Relaxed surfaces of Mg2Mo3O8 (P63mc)

Miller indices refer to the conventional cell with roughly a = 5.8 Å, c = 9.9 Å. A slab's termination, or an adsorbate's site, needn't be the most stable one. Unless it was free, the lattice is the bulk crystal's, which may come from another functional.

A (11-20) slab with H added as an adsorbate (1 H, 12 Mg, 18 Mo and 48 O atoms, net moment 1 μB), relaxed in RPBE with the first 46 atoms held:
79
Lattice="0 10.1091 0 -10.1553 0 0 0 0 23.3296" pbc="T T F"
O -7.166 0.634 5.941
O -2.089 9.475 5.941
O -9.989 1.792 6.399
O -4.912 8.317 6.399
Mo -1.135 0.414 7.135
Mo -6.213 9.695 7.135
O -2.225 2.031 7.293
O -7.302 8.078 7.293
O -4.422 0.373 7.461
Mo -8.282 1.303 7.486
Mg -0.653 3.336 7.53
Mg -5.731 6.773 7.53
Mo -3.205 8.806 7.486
O -9.5 9.737 7.461
O -7.274 3.057 7.56
O -9.528 4.827 7.631
O -4.451 5.282 7.631
O -2.196 7.052 7.56
Mg -5.439 3.653 7.944
Mg -0.362 6.456 7.944
Mo -3.016 0.914 8.765
O -9.438 2.402 8.843
O -4.36 7.707 8.843
Mo -8.094 9.195 8.765
O -6.766 0.671 8.857
O -1.958 4.414 8.895
O -7.036 5.695 8.895
O -1.688 9.438 8.857
O -4.28 2.591 9.1
Mo -8.311 4.221 9.077
Mo -3.233 5.888 9.077
O -9.358 7.518 9.1
O -4.128 0.224 10.415
Mg -10.118 1.524 10.415
Mg -5.714 1.703 10.415
O -1.97 1.785 10.415
O -7.146 3.212 10.415
Mo -3.118 3.742 10.415
O -9.672 4.99 10.415
O -4.595 5.119 10.415
Mo -8.196 6.367 10.415
O -2.069 6.897 10.415
O -7.048 8.324 10.415
Mg -0.636 8.406 10.415
Mg -5.041 8.585 10.415
O -9.206 9.886 10.415
O -4.272 2.586 11.736
Mo -8.299 4.217 11.75
O -9.373 7.503 11.727
Mo -3.25 5.901 11.757
O -1.94 4.442 11.945
O -7.027 5.687 11.923
O -1.7 9.419 11.939
O -6.763 0.65 11.957
Mo -3.058 0.89 12.042
O -9.437 2.358 12.042
O -4.36 7.7 11.983
Mo -8.107 9.184 12.063
Mg -0.457 6.291 12.647
Mg -5.406 3.672 12.867
O -9.502 4.801 13.19
O -4.439 5.287 13.213
Mo -8.145 1.317 13.348
O -7.215 3.066 13.264
Mg -0.602 3.296 13.318
Mg -5.718 6.78 13.307
O -2.184 7.017 13.271
O -9.502 9.867 13.312
O -4.439 0.351 13.402
Mo -3.155 8.773 13.392
O -2.082 1.951 13.521
O -7.3 8.067 13.487
Mo -1.226 0.245 13.706
Mo -6.196 9.68 13.709
O -4.927 8.28 14.462
O -9.808 1.982 14.674
O -7.188 0.582 14.938
O -2.216 9.485 15.015
H -9.56 2.046 15.608

A (11-20) slab with H added as an adsorbate (1 H, 12 Mg, 18 Mo and 48 O atoms, net moment 1 μB), relaxed in RPBE with the first 46 atoms held:
79
Lattice="0 10.1091 0 -10.1553 0 0 0 0 23.3296" pbc="T T F"
O -7.166 0.634 5.941
O -2.089 9.475 5.941
O -9.989 1.792 6.399
O -4.912 8.317 6.399
Mo -1.135 0.414 7.135
Mo -6.213 9.695 7.135
O -2.225 2.031 7.293
O -7.302 8.078 7.293
O -4.422 0.373 7.461
Mo -8.282 1.303 7.486
Mg -0.653 3.336 7.53
Mg -5.731 6.773 7.53
Mo -3.205 8.806 7.486
O -9.5 9.737 7.461
O -7.274 3.057 7.56
O -9.528 4.827 7.631
O -4.451 5.282 7.631
O -2.196 7.052 7.56
Mg -5.439 3.653 7.944
Mg -0.362 6.456 7.944
Mo -3.016 0.914 8.765
O -9.438 2.402 8.843
O -4.36 7.707 8.843
Mo -8.094 9.195 8.765
O -6.766 0.671 8.857
O -1.958 4.414 8.895
O -7.036 5.695 8.895
O -1.688 9.438 8.857
O -4.28 2.591 9.1
Mo -8.311 4.221 9.077
Mo -3.233 5.888 9.077
O -9.358 7.518 9.1
O -4.128 0.224 10.415
Mg -10.118 1.524 10.415
Mg -5.714 1.703 10.415
O -1.97 1.785 10.415
O -7.146 3.212 10.415
Mo -3.118 3.742 10.415
O -9.672 4.99 10.415
O -4.595 5.119 10.415
Mo -8.196 6.367 10.415
O -2.069 6.897 10.415
O -7.048 8.324 10.415
Mg -0.636 8.406 10.415
Mg -5.041 8.585 10.415
O -9.206 9.886 10.415
O -4.301 2.63 11.715
Mo -3.169 5.97 11.675
O -9.349 7.518 11.732
Mo -8.354 4.214 11.767
O -6.778 0.706 11.986
O -9.465 2.436 11.971
O -2.006 4.411 11.951
O -7 5.635 11.954
O -4.421 7.578 11.974
O -1.708 9.431 11.998
Mo -3.039 0.912 12.098
Mo -8.093 9.217 12.07
Mg -5.606 3.737 12.641
Mg -0.298 6.556 13.017
O -9.553 4.857 13.201
O -2.2 6.96 13.247
O -7.335 3.087 13.272
Mg -0.676 3.347 13.288
Mg -5.835 6.812 13.291
Mo -3.255 8.808 13.335
O -9.513 9.764 13.35
O -4.467 0.424 13.424
Mo -8.292 1.311 13.36
O -4.566 5.221 13.423
O -2.249 2.062 13.561
O -7.358 8.106 13.56
Mo -1.154 0.449 13.708
Mo -6.222 9.72 13.717
H -3.983 5.176 14.195
O -9.997 1.826 14.428
O -4.964 8.291 14.424
O -7.219 0.664 14.9
O -2.074 9.526 14.894

A (11-20) slab with OH added as an adsorbate (1 H, 12 Mg, 18 Mo and 49 O atoms, net moment 1 μB), relaxed in r2SCAN+U with the first 20 atoms held:
80
Lattice="9.9105 0 0 0 9.9839 0 0 0 23.2449" pbc="T T F"
O 7.767 9.377 5.899
O 3.13 0.983 6.097
O 5.001 7.923 6.112
O 0.151 1.784 6.539
Mo 3.96 9.372 6.56
Mo 8.758 0.289 7.137
O 0.625 9.516 7.34
O 7.707 1.916 7.432
Mo 6.896 8.52 7.505
O 5.494 0.049 7.605
Mo 1.801 1.297 7.56
Mg 9.276 3.273 7.626
O 7.773 6.833 7.635
O 2.777 3.105 7.698
O 5.47 5.119 7.672
Mg 4.259 6.629 7.668
Mg 4.634 3.428 7.783
O 0.585 4.788 7.789
O 3.049 8.182 7.825
Mg 9.371 6.085 8.684
Mo 6.82 0.837 8.821
O 7.968 4.296 8.875
O 5.628 7.508 8.89
O 8.245 9.275 8.895
O 0.674 2.395 9
O 2.984 5.725 9.015
Mo 1.81 9.083 8.978
O 2.933 0.722 9.147
O 5.581 2.46 9.123
Mo 6.648 5.743 9.089
Mo 1.792 4.167 9.156
O 0.641 7.488 9.313
O 7.931 1.72 10.311
Mo 6.83 3.571 10.347
O 0.377 5.025 10.431
O 7.925 6.681 10.358
O 5.713 0.176 10.458
Mg 4.115 1.595 10.51
O 5.332 4.946 10.459
Mo 1.885 6.389 10.515
Mg 4.954 8.358 10.49
Mg 9.899 1.649 10.62
O 2.964 8.271 10.564
Mg 9.059 8.346 10.608
O 0.688 9.816 10.615
O 2.97 3.297 10.661
O 5.663 2.499 11.724
Mo 6.79 5.66 11.762
O 7.963 4.098 11.866
Mo 1.666 4.349 11.922
O 0.7 7.5 11.94
Mo 6.87 0.933 12.025
O 3.023 5.767 12.004
O 5.689 7.451 12.013
O 7.843 9.211 11.973
O 0.709 2.588 12.138
Mg 4.391 3.976 12.105
Mo 1.871 9.096 12.128
O 3.088 0.707 12.383
O 5.567 5.133 13.116
Mg 9.198 3.36 13.34
O 0.485 4.963 13.327
O 7.865 6.52 13.268
Mg 4.348 6.679 13.321
O 8.195 1.565 13.443
O 2.942 3.496 13.391
Mg 9.735 6.774 13.53
O 3.006 8.159 13.464
Mo 6.957 8.209 13.527
O 5.957 0.141 13.592
O 0.903 0.023 13.729
Mo 2.003 1.902 13.742
Mo 4.161 9.62 14.147
O 8.76 8.592 14.492
Mo 9.24 0.448 14.611
O 5.32 7.976 14.598
O 0.371 2.251 14.75
O 3.325 0.955 15.07
O 8.913 0.627 16.443
H 9.421 1.309 16.898

A (11-20) slab with OH added as an adsorbate (1 H, 12 Mg, 18 Mo and 49 O atoms, net moment 5 μB), relaxed in r2SCAN+U with the first 20 atoms held:
80
Lattice="9.9105 0 0 0 9.9839 0 0 0 23.2449" pbc="T T F"
O 7.767 9.377 5.899
O 3.13 0.983 6.097
O 5.001 7.923 6.112
O 0.151 1.784 6.539
Mo 3.96 9.372 6.56
Mo 8.758 0.289 7.137
O 0.625 9.516 7.34
O 7.707 1.916 7.432
Mo 6.896 8.52 7.505
O 5.494 0.049 7.605
Mo 1.801 1.297 7.56
Mg 9.276 3.273 7.626
O 7.773 6.833 7.635
O 2.777 3.105 7.698
O 5.47 5.119 7.672
Mg 4.259 6.629 7.668
Mg 4.634 3.428 7.783
O 0.585 4.788 7.789
O 3.049 8.182 7.825
Mg 9.371 6.085 8.684
Mo 6.832 0.841 8.825
O 7.969 4.303 8.862
O 5.638 7.506 8.894
O 8.232 9.267 8.896
O 0.666 2.411 9.005
O 2.983 5.721 9.024
Mo 1.802 9.081 9.013
O 5.591 2.469 9.124
Mo 1.791 4.163 9.149
Mo 6.647 5.749 9.071
O 2.919 0.732 9.163
O 0.674 7.463 9.276
O 7.945 1.733 10.305
Mo 6.832 3.572 10.329
O 7.925 6.686 10.348
O 5.713 0.192 10.449
O 0.38 5.012 10.442
O 5.329 4.95 10.437
Mg 4.113 1.592 10.531
Mo 1.88 6.396 10.536
Mg 4.968 8.374 10.482
O 0.611 9.816 10.548
Mg 0.01 1.648 10.628
O 3.002 8.231 10.556
Mg 9.087 8.354 10.62
O 2.969 3.298 10.679
O 5.672 2.51 11.726
Mo 6.792 5.657 11.726
O 7.966 4.118 11.844
Mo 1.645 4.348 11.928
O 0.666 7.461 11.877
Mo 6.897 0.972 12.017
O 3.012 5.771 12.041
O 5.753 7.501 12.026
O 7.823 9.239 12.001
Mg 4.384 3.997 12.061
Mo 1.894 9.109 12.116
O 0.721 2.576 12.176
O 3.222 0.78 12.547
O 5.548 5.159 13.089
O 7.851 6.535 13.214
Mg 9.181 3.387 13.327
O 0.471 4.97 13.345
Mg 4.362 6.713 13.293
O 2.954 3.409 13.385
O 8.142 1.661 13.455
Mg 9.739 6.811 13.5
O 5.981 0.146 13.585
Mo 6.985 8.19 13.56
O 3.163 8.258 13.583
O 0.965 0.114 13.697
Mo 2.008 1.922 13.854
Mo 4.191 9.758 14.14
O 8.706 8.498 14.407
Mo 9.226 0.496 14.591
O 5.579 7.976 14.686
O 0.455 2.296 14.806
O 3.253 1.126 15.12
O 9.017 0.363 16.475
H 9.399 1.117 16.943

A (11-20) slab (12 Mg, 18 Mo and 48 O atoms, net moment 4 μB), relaxed in r2SCAN+U with the first 20 atoms held:
78
Lattice="9.9105 0 0 0 9.9839 0 0 0 23.2449" pbc="T T F"
O 7.767 9.377 5.899
O 3.13 0.983 6.097
O 5.001 7.923 6.112
O 0.151 1.784 6.539
Mo 3.96 9.372 6.56
Mo 8.758 0.289 7.137
O 0.625 9.516 7.34
O 7.707 1.916 7.432
Mo 6.896 8.52 7.505
O 5.494 0.049 7.605
Mo 1.801 1.297 7.56
Mg 9.276 3.273 7.626
O 7.773 6.833 7.635
O 2.777 3.105 7.698
O 5.47 5.119 7.672
Mg 4.259 6.629 7.668
Mg 4.634 3.428 7.783
O 0.585 4.788 7.789
O 3.049 8.182 7.825
Mg 9.371 6.085 8.684
Mo 6.835 0.836 8.822
O 7.97 4.301 8.86
O 5.637 7.504 8.892
O 8.234 9.266 8.9
O 0.675 2.407 9.006
O 2.977 5.722 9.033
Mo 1.793 9.057 9.027
O 2.945 0.713 9.129
O 5.592 2.464 9.119
Mo 1.792 4.164 9.148
Mo 6.648 5.748 9.067
O 0.654 7.444 9.303
O 7.94 1.728 10.308
Mo 6.829 3.568 10.326
O 5.329 4.949 10.436
O 7.921 6.685 10.35
O 5.725 0.179 10.451
Mg 4.111 1.58 10.514
O 0.382 4.996 10.451
O 3.006 8.219 10.54
Mg 4.974 8.368 10.483
Mg 0.007 1.646 10.626
Mo 1.873 6.39 10.554
Mg 9.085 8.345 10.635
O 0.622 9.815 10.555
O 2.97 3.291 10.676
O 5.668 2.508 11.717
Mo 6.796 5.651 11.72
O 7.973 4.12 11.829
Mo 1.655 4.33 11.933
O 0.653 7.456 11.902
Mo 6.894 0.977 12.025
O 5.764 7.502 12.031
O 7.851 9.233 12.039
Mg 4.386 3.984 12.067
O 3.014 5.76 12.052
Mo 1.899 9.095 12.109
O 0.725 2.558 12.177
O 3.234 0.757 12.526
O 5.556 5.148 13.09
O 7.863 6.522 13.209
Mg 9.176 3.38 13.315
Mg 4.373 6.697 13.286
O 8.105 1.708 13.431
O 2.951 3.388 13.381
O 0.477 4.944 13.36
Mg 9.747 6.777 13.515
O 3.193 8.247 13.539
O 6.024 0.134 13.622
Mo 6.996 8.17 13.571
O 1.035 0.045 13.721
Mo 1.995 1.895 13.848
Mo 4.208 9.751 14.112
Mo 9.207 0.437 14.493
O 8.695 8.449 14.512
O 5.588 7.961 14.692
O 0.447 2.238 14.791
O 3.278 1.117 15.085

A (11-20) slab with O added as an adsorbate (12 Mg, 18 Mo and 49 O atoms), relaxed in r2SCAN+U with the first 20 atoms held:
79
Lattice="9.9105 0 0 0 9.9839 0 0 0 23.2449" pbc="T T F"
O 7.767 9.377 5.899
O 3.13 0.983 6.097
O 5.001 7.923 6.112
O 0.151 1.784 6.539
Mo 3.96 9.372 6.56
Mo 8.758 0.289 7.137
O 0.625 9.516 7.34
O 7.707 1.916 7.432
Mo 6.896 8.52 7.505
O 5.494 0.049 7.605
Mo 1.801 1.297 7.56
Mg 9.276 3.273 7.626
O 7.773 6.833 7.635
O 2.777 3.105 7.698
O 5.47 5.119 7.672
Mg 4.259 6.629 7.668
Mg 4.634 3.428 7.783
O 0.585 4.788 7.789
O 3.049 8.182 7.825
Mg 9.371 6.085 8.684
Mo 6.865 0.795 8.773
O 7.965 4.268 8.88
O 5.627 7.508 8.884
Mo 1.869 9.219 8.878
O 8.272 9.25 8.877
O 0.71 2.413 8.959
O 3.013 5.765 9.02
O 3.063 0.746 9.073
O 5.633 2.433 9.078
Mo 6.652 5.725 9.089
Mo 1.813 4.234 9.171
O 0.716 7.517 9.234
O 7.967 6.673 10.299
O 7.896 1.641 10.366
Mg 4.195 1.66 10.406
Mo 6.826 3.559 10.368
O 0.387 5.081 10.414
Mg 4.883 8.408 10.418
O 5.788 0.161 10.478
Mg 9.856 1.608 10.495
O 5.334 4.925 10.452
Mo 1.893 6.437 10.51
Mg 9.193 8.302 10.501
O 3.038 3.352 10.551
O 2.923 8.38 10.557
O 0.748 9.829 10.555
O 5.7 2.459 11.71
Mo 6.796 5.718 11.693
O 3.03 0.852 11.822
O 7.986 4.196 11.821
Mo 1.715 4.284 11.798
O 8.004 9.194 11.776
O 0.74 7.59 11.894
O 5.736 7.586 11.949
O 0.711 2.515 11.971
O 3.034 5.74 11.998
Mo 6.838 0.759 12.075
Mg 4.411 3.864 12.243
Mo 1.876 9.301 12.164
O 5.582 5.168 13.068
O 7.773 6.731 13.117
O 7.999 1.819 13.159
O 2.811 3.216 13.22
Mg 9.246 3.401 13.193
O 0.519 4.947 13.204
Mg 4.407 6.696 13.218
Mg 9.665 6.716 13.309
O 3.091 8.206 13.251
Mo 6.891 8.564 13.336
O 5.543 0.281 13.403
Mo 1.903 1.46 13.392
O 0.713 9.708 13.787
Mo 3.995 9.516 14.317
Mo 8.875 0.541 14.396
O 0.287 2.061 14.397
O 8.406 8.619 14.434
O 5.319 8.016 14.538
O 3.225 1.105 14.844
O 8.314 0.837 15.936

A (11-20) slab with O added as an adsorbate (12 Mg, 18 Mo and 49 O atoms), relaxed in r2SCAN+U with the first 20 atoms held:
79
Lattice="9.9105 0 0 0 9.9839 0 0 0 23.2449" pbc="T T F"
O 7.767 9.377 5.899
O 3.13 0.983 6.097
O 5.001 7.923 6.112
O 0.151 1.784 6.539
Mo 3.96 9.372 6.56
Mo 8.758 0.289 7.137
O 0.625 9.516 7.34
O 7.707 1.916 7.432
Mo 6.896 8.52 7.505
O 5.494 0.049 7.605
Mo 1.801 1.297 7.56
Mg 9.276 3.273 7.626
O 7.773 6.833 7.635
O 2.777 3.105 7.698
O 5.47 5.119 7.672
Mg 4.259 6.629 7.668
Mg 4.634 3.428 7.783
O 0.585 4.788 7.789
O 3.049 8.182 7.825
Mg 9.371 6.085 8.684
Mo 6.82 0.839 8.813
O 7.967 4.295 8.874
O 5.63 7.508 8.896
O 8.247 9.284 8.898
O 0.672 2.394 9
O 2.986 5.722 9.02
Mo 1.808 9.071 8.996
O 2.923 0.719 9.149
O 5.588 2.465 9.12
Mo 6.65 5.746 9.082
Mo 1.791 4.166 9.156
O 0.641 7.481 9.319
O 7.939 1.72 10.296
Mo 6.83 3.568 10.35
O 5.703 0.176 10.448
O 0.379 5.019 10.438
O 7.921 6.68 10.366
Mg 4.092 1.591 10.519
O 5.341 4.958 10.469
Mo 1.888 6.382 10.528
Mg 4.954 8.35 10.505
Mg 0.002 1.637 10.622
O 2.965 8.262 10.578
Mg 9.066 8.343 10.611
O 0.693 9.801 10.64
O 2.957 3.295 10.669
O 5.644 2.502 11.716
Mo 6.798 5.651 11.783
O 7.963 4.086 11.877
Mo 1.66 4.343 11.943
O 0.708 7.484 11.94
O 7.828 9.226 11.944
Mo 6.858 0.939 11.985
O 3.023 5.761 12.02
O 5.706 7.451 12.037
Mg 4.382 3.98 12.111
O 0.693 2.578 12.154
Mo 1.873 9.079 12.175
O 3.077 0.706 12.366
O 5.57 5.128 13.128
Mg 9.186 3.355 13.349
O 0.468 4.954 13.344
O 7.872 6.539 13.281
O 2.939 3.494 13.396
Mg 4.357 6.669 13.354
O 5.935 0.105 13.524
O 8.112 1.57 13.481
Mg 9.752 6.793 13.542
O 3.01 8.136 13.517
Mo 6.972 8.224 13.512
Mo 2.029 1.867 13.734
O 0.986 0 13.816
Mo 4.181 9.59 14.178
O 8.851 8.646 14.355
Mo 9.197 0.508 14.623
O 5.368 7.975 14.623
O 0.379 2.167 14.752
O 3.369 0.96 15.06
O 8.766 0.587 16.242

A (11-20) slab with O added as an adsorbate (12 Mg, 18 Mo and 49 O atoms, net moment 4 μB), relaxed in r2SCAN+U with the first 20 atoms held:
79
Lattice="9.9105 0 0 0 9.9839 0 0 0 23.2449" pbc="T T F"
O 7.767 9.377 5.899
O 3.13 0.983 6.097
O 5.001 7.923 6.112
O 0.151 1.784 6.539
Mo 3.96 9.372 6.56
Mo 8.758 0.289 7.137
O 0.625 9.516 7.34
O 7.707 1.916 7.432
Mo 6.896 8.52 7.505
O 5.494 0.049 7.605
Mo 1.801 1.297 7.56
Mg 9.276 3.273 7.626
O 7.773 6.833 7.635
O 2.777 3.105 7.698
O 5.47 5.119 7.672
Mg 4.259 6.629 7.668
Mg 4.634 3.428 7.783
O 0.585 4.788 7.789
O 3.049 8.182 7.825
Mg 9.371 6.085 8.684
Mo 6.855 0.794 8.786
O 7.976 4.292 8.859
O 5.635 7.501 8.886
O 8.26 9.246 8.891
O 0.675 2.392 9.003
O 2.982 5.72 9.017
Mo 1.814 9.066 8.988
O 5.608 2.435 9.088
Mo 6.654 5.734 9.079
O 2.925 0.714 9.151
Mo 1.793 4.159 9.153
O 0.651 7.473 9.324
O 7.952 1.694 10.294
Mo 6.837 3.547 10.325
O 5.735 0.167 10.428
O 5.337 4.933 10.44
O 0.386 5.009 10.446
O 7.935 6.662 10.354
Mg 4.152 1.582 10.472
Mo 1.897 6.377 10.535
Mg 4.974 8.352 10.491
Mg 9.909 1.627 10.623
O 2.976 3.279 10.639
O 2.976 8.247 10.563
Mg 9.061 8.328 10.612
O 0.695 9.796 10.634
O 5.656 2.48 11.691
O 7.966 4.077 11.849
Mo 6.794 5.642 11.768
Mo 1.658 4.315 11.91
O 0.731 7.467 11.944
O 7.826 9.209 11.925
Mo 6.901 0.943 12.018
O 3.027 5.728 12.026
O 5.711 7.44 12.011
Mg 4.397 3.967 12.051
Mo 1.869 9.089 12.14
O 0.728 2.55 12.152
O 3.114 0.687 12.442
O 5.552 5.104 13.103
O 2.966 3.343 13.337
Mg 9.175 3.35 13.314
O 0.495 4.932 13.322
O 7.857 6.467 13.261
Mg 4.376 6.678 13.326
O 8.174 1.58 13.443
Mg 9.724 6.763 13.528
O 3.028 8.17 13.483
Mo 7 8.215 13.528
O 5.954 0.148 13.593
O 0.973 0.064 13.706
Mo 1.993 1.871 13.829
Mo 4.189 9.625 14.112
O 8.821 8.509 14.348
O 5.354 7.973 14.585
Mo 9.205 0.425 14.677
O 0.449 2.247 14.753
O 3.265 1.032 15.034
O 8.869 0.471 16.314

A (11-20) slab (12 Mg, 18 Mo and 48 O atoms, net moment 2 μB), relaxed in r2SCAN+U with the first 20 atoms held:
78
Lattice="9.9105 0 0 0 9.9839 0 0 0 23.2449" pbc="T T F"
O 7.767 9.377 5.899
O 3.13 0.983 6.097
O 5.001 7.923 6.112
O 0.151 1.784 6.539
Mo 3.96 9.372 6.56
Mo 8.758 0.289 7.137
O 0.625 9.516 7.34
O 7.707 1.916 7.432
Mo 6.896 8.52 7.505
O 5.494 0.049 7.605
Mo 1.801 1.297 7.56
Mg 9.276 3.273 7.626
O 7.773 6.833 7.635
O 2.777 3.105 7.698
O 5.47 5.119 7.672
Mg 4.259 6.629 7.668
Mg 4.634 3.428 7.783
O 0.585 4.788 7.789
O 3.049 8.182 7.825
Mg 9.371 6.085 8.684
Mo 6.819 0.837 8.818
O 7.966 4.302 8.87
O 5.63 7.51 8.888
O 8.248 9.284 8.906
O 0.675 2.392 9.006
O 2.978 5.723 9.031
Mo 1.813 9.063 8.988
O 5.584 2.46 9.11
Mo 6.649 5.752 9.08
O 2.92 0.714 9.155
Mo 1.791 4.162 9.156
O 0.648 7.473 9.349
O 7.938 1.73 10.297
Mo 6.821 3.581 10.344
O 5.714 0.17 10.439
O 7.93 6.691 10.354
Mg 4.119 1.599 10.499
O 0.385 5.004 10.458
O 5.324 4.966 10.451
O 2.981 8.237 10.549
Mg 4.967 8.353 10.496
Mg 9.904 1.632 10.629
Mo 1.895 6.372 10.553
Mg 9.057 8.346 10.642
O 0.703 9.8 10.639
O 2.957 3.286 10.664
O 5.631 2.521 11.7
O 7.961 4.124 11.846
Mo 6.788 5.681 11.758
Mo 1.649 4.31 11.942
Mo 6.865 0.972 12.001
O 0.734 7.47 11.985
O 5.729 7.488 12.032
Mg 4.38 3.986 12.097
O 3.019 5.73 12.054
Mo 1.887 9.082 12.136
O 7.891 9.246 12.05
O 0.708 2.545 12.176
O 3.119 0.691 12.442
O 5.562 5.134 13.115
O 7.879 6.516 13.235
Mg 9.151 3.364 13.316
Mg 4.4 6.701 13.333
O 8.087 1.675 13.398
O 2.929 3.333 13.365
O 0.482 4.923 13.362
O 3.078 8.178 13.487
O 5.951 0.153 13.584
Mg 9.742 6.757 13.586
Mo 7.025 8.217 13.603
O 1.04 0 13.736
Mo 1.953 1.843 13.862
Mo 4.192 9.656 14.111
Mo 9.128 0.335 14.414
O 5.412 7.995 14.637
O 8.817 8.398 14.584
O 0.406 2.163 14.782
O 3.286 1.057 15.056

A (11-20) slab with O2H added as an adsorbate (1 H, 12 Mg, 18 Mo and 50 O atoms, net moment 1 μB), relaxed in r2SCAN+U with the first 20 atoms held:
81
Lattice="9.9105 0 0 0 9.9839 0 0 0 23.2449" pbc="T T F"
O 7.767 9.377 5.899
O 3.13 0.983 6.097
O 5.001 7.923 6.112
O 0.151 1.784 6.539
Mo 3.96 9.372 6.56
Mo 8.758 0.289 7.137
O 0.625 9.516 7.34
O 7.707 1.916 7.432
Mo 6.896 8.52 7.505
O 5.494 0.049 7.605
Mo 1.801 1.297 7.56
Mg 9.276 3.273 7.626
O 7.773 6.833 7.635
O 2.777 3.105 7.698
O 5.47 5.119 7.672
Mg 4.259 6.629 7.668
Mg 4.634 3.428 7.783
O 0.585 4.788 7.789
O 3.049 8.182 7.825
Mg 9.371 6.085 8.684
Mo 6.82 0.841 8.811
O 7.969 4.3 8.877
O 5.631 7.513 8.89
O 8.244 9.277 8.895
O 0.667 2.392 9.002
O 2.984 5.717 9.031
Mo 1.813 9.063 8.99
O 5.583 2.461 9.121
Mo 6.651 5.749 9.085
O 2.924 0.713 9.15
Mo 1.788 4.165 9.157
O 0.648 7.477 9.331
O 7.916 1.723 10.31
Mo 6.823 3.586 10.348
O 5.708 0.166 10.448
O 0.372 5.011 10.45
O 7.925 6.693 10.363
Mg 4.094 1.581 10.528
O 5.335 4.972 10.469
Mo 1.889 6.365 10.543
Mg 4.969 8.338 10.508
Mg 9.887 1.666 10.637
O 2.99 8.228 10.552
Mg 9.061 8.348 10.62
O 0.672 9.833 10.607
O 2.933 3.273 10.664
O 5.647 2.513 11.71
Mo 6.797 5.676 11.792
O 7.96 4.11 11.869
Mo 6.822 0.929 11.975
Mo 1.641 4.314 11.952
O 3.016 5.727 12.038
O 0.733 7.501 11.952
O 7.873 9.252 11.999
Mg 4.368 3.97 12.107
O 5.741 7.485 12.051
Mo 1.889 9.121 12.079
O 0.647 2.566 12.212
O 3.244 0.641 12.349
O 5.555 5.126 13.121
O 2.889 3.365 13.326
O 7.874 6.517 13.285
Mg 4.368 6.678 13.332
Mg 9.156 3.422 13.372
O 0.481 4.967 13.366
O 3.023 8.153 13.445
O 0.802 0.113 13.534
O 8.012 1.702 13.482
O 5.932 0.133 13.579
Mg 9.742 6.808 13.552
Mo 7.003 8.259 13.591
Mo 1.992 1.762 13.788
Mo 4.154 9.59 14.124
Mo 9.086 0.574 14.503
O 8.769 8.593 14.494
O 5.338 7.964 14.604
O 0.329 2.122 14.936
O 3.168 0.854 15.102
O 8.653 0.561 16.331
H 9.665 2.124 16.602
O 8.99 1.676 17.167

A (11-20) slab with O2H added as an adsorbate (1 H, 12 Mg, 18 Mo and 50 O atoms, net moment 1 μB), relaxed in r2SCAN+U with the first 20 atoms held:
81
Lattice="9.9105 0 0 0 9.9839 0 0 0 23.2449" pbc="T T F"
O 7.767 9.377 5.899
O 3.13 0.983 6.097
O 5.001 7.923 6.112
O 0.151 1.784 6.539
Mo 3.96 9.372 6.56
Mo 8.758 0.289 7.137
O 0.625 9.516 7.34
O 7.707 1.916 7.432
Mo 6.896 8.52 7.505
O 5.494 0.049 7.605
Mo 1.801 1.297 7.56
Mg 9.276 3.273 7.626
O 7.773 6.833 7.635
O 2.777 3.105 7.698
O 5.47 5.119 7.672
Mg 4.259 6.629 7.668
Mg 4.634 3.428 7.783
O 0.585 4.788 7.789
O 3.049 8.182 7.825
Mg 9.371 6.085 8.684
Mo 6.817 0.842 8.814
O 7.961 4.302 8.879
O 5.627 7.51 8.894
O 8.242 9.286 8.901
O 0.666 2.391 9.006
O 2.981 5.725 9.03
Mo 1.811 9.065 8.981
O 5.585 2.468 9.119
Mo 6.644 5.752 9.089
O 2.921 0.715 9.152
Mo 1.786 4.163 9.16
O 0.639 7.48 9.326
O 7.923 1.731 10.306
O 5.716 0.17 10.439
Mo 6.818 3.584 10.354
O 0.375 5.019 10.443
O 7.915 6.693 10.367
Mg 4.11 1.581 10.526
O 5.329 4.969 10.478
Mo 1.89 6.379 10.538
Mg 4.946 8.359 10.495
Mg 9.885 1.643 10.634
O 2.961 3.281 10.647
O 2.968 8.254 10.568
Mg 9.058 8.35 10.617
O 0.679 9.812 10.593
O 5.65 2.518 11.713
Mo 6.785 5.677 11.776
O 7.961 4.129 11.859
Mo 1.668 4.297 11.917
O 0.724 7.511 11.948
Mo 6.859 0.943 11.991
O 3.019 5.737 12.034
O 5.692 7.47 12.035
O 7.847 9.221 11.995
Mg 4.376 3.958 12.144
Mo 1.85 9.162 12.108
O 0.683 2.577 12.157
O 3.224 0.658 12.372
O 5.563 5.144 13.135
O 2.871 3.372 13.327
Mg 9.176 3.377 13.308
O 7.905 6.585 13.301
Mg 4.324 6.683 13.325
O 0.722 0.224 13.444
O 8.112 1.675 13.362
O 0.491 4.913 13.359
Mg 9.8 6.707 13.48
O 2.957 8.164 13.511
Mo 6.953 8.235 13.526
O 5.913 0.139 13.563
Mo 1.964 1.736 13.78
Mo 4.157 9.572 14.128
O 5.324 7.969 14.613
O 8.719 8.848 14.638
Mo 9.01 0.658 14.752
O 0.274 2.132 14.945
O 3.126 0.834 15.083
O 7.979 1.115 16.327
O 9.14 0.578 17.046
H 9.614 1.393 17.287
